Relaxed crystal structures

MnNiAl (P63/mmc), relaxed in r2SCAN:
{"group": "P6_3/mmc", "cell": {"a": 4.123, "c": 5.274}, "sites": [["Mn", "2a", 0, 0, 0], ["Ni", "2c", "1/3", "2/3", 0.25], ["Al", "2d", "1/3", "2/3", 0.75]]}
